Relaxed structures from a DFT study of CH3C(C)CHC(C)CH3 adsorbed on Ru(0001) precovered with 9.8 O per nm²

They can include metastable forms and reference structures, such as a clean host or a free molecule. Learned potentials proposed many of the starting structures, and made any amorphous part.

A slab (C7H7O10Ru64), relaxed in rev-vdW-DF2 with the first 32 atoms held:
88
Lattice="10.8425 0 0 -5.4212 9.3898 0 0 0 25" pbc="T T F"
Ru 0 1.565 6
Ru 2.711 1.565 6
Ru 5.421 1.565 6
Ru 8.132 1.565 6
Ru -1.355 3.912 6
Ru 1.355 3.912 6
Ru 4.066 3.912 6
Ru 6.777 3.912 6
Ru -2.711 6.26 6
Ru 0 6.26 6
Ru 2.711 6.26 6
Ru 5.421 6.26 6
Ru -4.066 8.607 6
Ru -1.355 8.607 6
Ru 1.355 8.607 6
Ru 4.066 8.607 6
Ru 1.355 0.783 8.138
Ru 4.066 0.783 8.138
Ru 6.777 0.783 8.138
Ru 9.487 0.783 8.138
Ru 0 3.13 8.138
Ru 2.711 3.13 8.138
Ru 5.421 3.13 8.138
Ru 8.132 3.13 8.138
Ru -1.355 5.477 8.138
Ru 1.355 5.477 8.138
Ru 4.066 5.477 8.138
Ru 6.777 5.477 8.138
Ru -2.711 7.825 8.138
Ru 0 7.825 8.138
Ru 2.711 7.825 8.138
Ru 5.421 7.825 8.138
Ru 8.095 1.578 10.229
Ru -1.363 3.905 10.228
Ru 5.406 6.238 10.231
Ru -2.725 6.26 10.238
Ru 1.353 8.632 10.247
Ru 0.014 1.589 10.265
Ru 2.731 1.584 10.259
Ru 5.423 1.553 10.274
Ru 1.364 3.906 10.254
Ru 4.048 3.927 10.287
Ru 6.777 3.912 10.322
Ru -0.012 6.264 10.333
Ru 2.726 6.251 10.252
Ru -4.076 8.61 10.301
Ru -1.364 8.624 10.254
Ru 4.055 8.583 10.258
Ru 9.536 0.756 12.361
Ru 5.468 3.136 12.436
Ru 8.141 3.104 12.443
Ru -0.007 3.167 12.401
Ru -1.368 5.475 12.402
Ru 1.328 5.492 12.416
Ru 6.756 5.488 12.418
Ru -2.689 7.818 12.4
Ru -0.005 7.808 12.428
Ru 2.675 7.818 12.394
Ru 1.264 0.735 12.453
Ru 4.035 0.764 12.503
Ru 6.821 0.8 12.524
Ru 2.68 3.122 12.501
Ru 4.081 5.501 12.482
Ru 5.421 7.915 12.458
O 2.595 1.508 13.692
O 5.434 1.607 13.704
O -1.363 3.936 13.672
O 1.286 3.94 13.689
O 4.135 3.911 13.675
O -2.723 6.253 13.65
O 2.68 6.299 13.663
O 5.452 6.342 13.68
O -1.375 8.541 13.696
O 1.364 8.553 13.692
C 10.698 0.064 13.816
C 8.336 1.502 13.753
C 10.584 0.134 15.215
C 8.466 1.506 15.166
H 6.443 2.022 15.693
C 9.522 0.842 15.811
H 7.596 3.357 15.795
H 6.194 7.754 15.845
H -3.639 9.205 15.798
C 7.473 2.277 15.985
C -4.645 8.837 16.056
H 9.522 0.885 16.904
H 7.609 2.093 17.058
H -4.824 8.995 17.127

A slab (C7H7O10Ru64), relaxed in rev-vdW-DF2 with the first 32 atoms held:
88
Lattice="10.8425 0 0 -5.4212 9.3898 0 0 0 25" pbc="T T F"
Ru 0 1.565 6
Ru 2.711 1.565 6
Ru 5.421 1.565 6
Ru 8.132 1.565 6
Ru -1.355 3.912 6
Ru 1.355 3.912 6
Ru 4.066 3.912 6
Ru 6.777 3.912 6
Ru -2.711 6.26 6
Ru 0 6.26 6
Ru 2.711 6.26 6
Ru 5.421 6.26 6
Ru -4.066 8.607 6
Ru -1.355 8.607 6
Ru 1.355 8.607 6
Ru 4.066 8.607 6
Ru 1.355 0.783 8.138
Ru 4.066 0.783 8.138
Ru 6.777 0.783 8.138
Ru 9.487 0.783 8.138
Ru 0 3.13 8.138
Ru 2.711 3.13 8.138
Ru 5.421 3.13 8.138
Ru 8.132 3.13 8.138
Ru -1.355 5.477 8.138
Ru 1.355 5.477 8.138
Ru 4.066 5.477 8.138
Ru 6.777 5.477 8.138
Ru -2.711 7.825 8.138
Ru 0 7.825 8.138
Ru 2.711 7.825 8.138
Ru 5.421 7.825 8.138
Ru 5.434 1.541 10.219
Ru -2.695 6.266 10.244
Ru -4.057 8.623 10.245
Ru 1.338 8.63 10.218
Ru 0.022 1.556 10.275
Ru 2.698 1.559 10.262
Ru 8.096 1.551 10.251
Ru -1.357 3.931 10.275
Ru 1.362 3.921 10.252
Ru 4.058 3.894 10.254
Ru 6.765 3.906 10.287
Ru -0.009 6.262 10.26
Ru 2.692 6.267 10.254
Ru 5.428 6.265 10.265
Ru -1.362 8.608 10.329
Ru 4.052 8.603 10.287
Ru 4.083 0.797 12.417
Ru 9.497 0.783 12.405
Ru 8.135 3.137 12.408
Ru 2.704 3.179 12.412
Ru 5.423 3.213 12.444
Ru 6.746 5.419 12.434
Ru 1.396 5.451 12.414
Ru -2.716 7.822 12.426
Ru 0.019 7.834 12.416
Ru 2.782 7.785 12.447
Ru 5.353 7.825 12.435
Ru 1.364 0.756 12.472
Ru 6.776 0.785 12.473
Ru 0.021 3.142 12.521
Ru -1.379 5.5 12.474
Ru 4.136 5.517 12.451
O 0.045 6.297 13.648
O -0.016 1.502 13.686
O 2.768 1.585 13.65
O 5.404 1.617 13.669
O 8.152 1.574 13.65
O -1.417 3.93 13.684
O 1.454 3.971 13.73
O -2.772 6.27 13.67
O -4.088 8.548 13.664
O 1.391 8.567 13.667
C 5.328 4.675 13.825
C 3.997 6.97 13.826
C 5.548 4.894 15.2
C 4.306 7.054 15.2
H 7.456 3.992 15.578
H 4.517 9.152 15.586
H 6.086 2.896 15.784
C 5.024 6.03 15.838
H 2.866 8.548 15.767
C 3.922 8.296 15.948
C 6.419 3.931 15.951
H 5.26 6.166 16.897
H 6.422 4.152 17.026
H 4.098 8.181 17.025

A slab (C7H7O10Ru64), relaxed in rev-vdW-DF2 with the first 32 atoms held:
88
Lattice="10.8425 0 0 -5.4212 9.3898 0 0 0 25" pbc="T T F"
Ru 0 1.565 6
Ru 2.711 1.565 6
Ru 5.421 1.565 6
Ru 8.132 1.565 6
Ru -1.355 3.912 6
Ru 1.355 3.912 6
Ru 4.066 3.912 6
Ru 6.777 3.912 6
Ru -2.711 6.26 6
Ru 0 6.26 6
Ru 2.711 6.26 6
Ru 5.421 6.26 6
Ru -4.066 8.607 6
Ru -1.355 8.607 6
Ru 1.355 8.607 6
Ru 4.066 8.607 6
Ru 1.355 0.783 8.138
Ru 4.066 0.783 8.138
Ru 6.777 0.783 8.138
Ru 9.487 0.783 8.138
Ru 0 3.13 8.138
Ru 2.711 3.13 8.138
Ru 5.421 3.13 8.138
Ru 8.132 3.13 8.138
Ru -1.355 5.477 8.138
Ru 1.355 5.477 8.138
Ru 4.066 5.477 8.138
Ru 6.777 5.477 8.138
Ru -2.711 7.825 8.138
Ru 0 7.825 8.138
Ru 2.711 7.825 8.138
Ru 5.421 7.825 8.138
Ru -0.022 1.551 10.25
Ru 6.773 3.91 10.246
Ru 2.734 1.548 10.252
Ru 5.422 1.535 10.27
Ru 8.131 1.532 10.253
Ru -1.382 3.922 10.27
Ru 1.351 3.943 10.269
Ru 4.079 3.924 10.254
Ru -2.713 6.259 10.269
Ru 0.015 6.27 10.251
Ru 2.696 6.277 10.258
Ru 5.413 6.262 10.253
Ru -4.073 8.604 10.3
Ru -1.341 8.627 10.265
Ru 1.354 8.602 10.304
Ru 4.039 8.621 10.255
Ru 2.695 3.146 12.328
Ru 0.013 3.152 12.331
Ru 1.359 0.811 12.417
Ru 5.406 3.222 12.404
Ru 8.155 3.217 12.447
Ru -1.364 5.409 12.405
Ru 1.36 5.4 12.411
Ru 4.105 5.4 12.409
Ru -2.771 7.817 12.424
Ru 4.047 0.796 12.486
Ru 6.784 0.815 12.498
Ru 9.509 0.794 12.496
Ru -0.008 7.814 12.509
Ru 2.743 7.809 12.512
Ru 5.5 7.814 12.47
Ru 6.752 5.479 12.582
O 0.046 1.679 13.655
O 2.675 1.674 13.657
O 5.411 1.68 13.653
O 8.149 1.666 13.686
O -0.012 6.142 13.668
O 2.749 6.131 13.656
O -1.444 8.57 13.692
O 1.366 8.613 13.717
O 4.164 8.57 13.718
O 5.332 4.648 13.819
C -2.692 4.698 13.828
C -4.063 7.066 13.843
C -2.53 4.918 15.211
C -3.789 7.084 15.228
H -0.606 4.053 15.571
H -3.594 9.181 15.611
H 8.886 2.941 15.823
C -3.103 6.03 15.854
H 5.616 8.551 15.852
C -1.634 3.984 15.967
C -4.161 8.316 15.997
H -2.905 6.138 16.923
H -1.614 4.224 17.038
H -3.944 8.202 17.067

A slab (C7H7O10Ru64), relaxed in rev-vdW-DF2 with the first 32 atoms held:
88
Lattice="10.8425 0 0 -5.4212 9.3898 0 0 0 25" pbc="T T F"
Ru 0 1.565 6
Ru 2.711 1.565 6
Ru 5.421 1.565 6
Ru 8.132 1.565 6
Ru -1.355 3.912 6
Ru 1.355 3.912 6
Ru 4.066 3.912 6
Ru 6.777 3.912 6
Ru -2.711 6.26 6
Ru 0 6.26 6
Ru 2.711 6.26 6
Ru 5.421 6.26 6
Ru -4.066 8.607 6
Ru -1.355 8.607 6
Ru 1.355 8.607 6
Ru 4.066 8.607 6
Ru 1.355 0.783 8.138
Ru 4.066 0.783 8.138
Ru 6.777 0.783 8.138
Ru 9.487 0.783 8.138
Ru 0 3.13 8.138
Ru 2.711 3.13 8.138
Ru 5.421 3.13 8.138
Ru 8.132 3.13 8.138
Ru -1.355 5.477 8.138
Ru 1.355 5.477 8.138
Ru 4.066 5.477 8.138
Ru 6.777 5.477 8.138
Ru -2.711 7.825 8.138
Ru 0 7.825 8.138
Ru 2.711 7.825 8.138
Ru 5.421 7.825 8.138
Ru 2.727 1.566 10.221
Ru 5.424 6.238 10.227
Ru 1.353 8.626 10.246
Ru 0.021 1.585 10.263
Ru 5.419 1.558 10.256
Ru 8.097 1.586 10.254
Ru -1.382 3.917 10.266
Ru 1.36 3.918 10.258
Ru 4.051 3.918 10.333
Ru 6.786 3.924 10.268
Ru -2.729 6.247 10.27
Ru 0.002 6.249 10.277
Ru 2.707 6.254 10.264
Ru -4.088 8.626 10.272
Ru -1.353 8.636 10.285
Ru 4.053 8.586 10.262
Ru -2.691 7.841 12.339
Ru 1.3 0.719 12.44
Ru 4.016 0.745 12.41
Ru 9.546 0.754 12.36
Ru -0.021 3.14 12.42
Ru 2.703 3.11 12.427
Ru 5.403 3.155 12.418
Ru 4.073 5.484 12.427
Ru 2.694 7.831 12.421
Ru -0.024 7.861 12.417
Ru 5.411 7.912 12.437
Ru 6.801 0.767 12.504
Ru 8.151 3.097 12.531
Ru -1.378 5.499 12.492
Ru 1.393 5.45 12.484
Ru 6.752 5.499 12.491
O 5.338 1.565 13.649
O 2.664 1.499 13.671
O 1.37 3.838 13.686
O -1.322 3.9 13.726
O 6.715 3.914 13.713
O -0.008 6.312 13.652
O 2.771 6.27 13.677
O 5.386 6.338 13.669
O -2.729 6.417 13.684
O 1.33 8.575 13.699
C 10.732 0.069 13.805
C 8.327 1.427 13.762
C 10.628 0.127 15.204
C 8.42 1.351 15.179
H 6.356 1.501 15.748
H -4.357 7.878 15.748
H 1.826 0.083 15.847
C 9.515 0.739 15.81
H 7.237 3.019 15.823
C 7.33 1.939 16.02
C -4.535 8.927 16.035
H 9.498 0.738 16.905
H 7.521 1.777 17.088
H -4.767 8.975 17.107
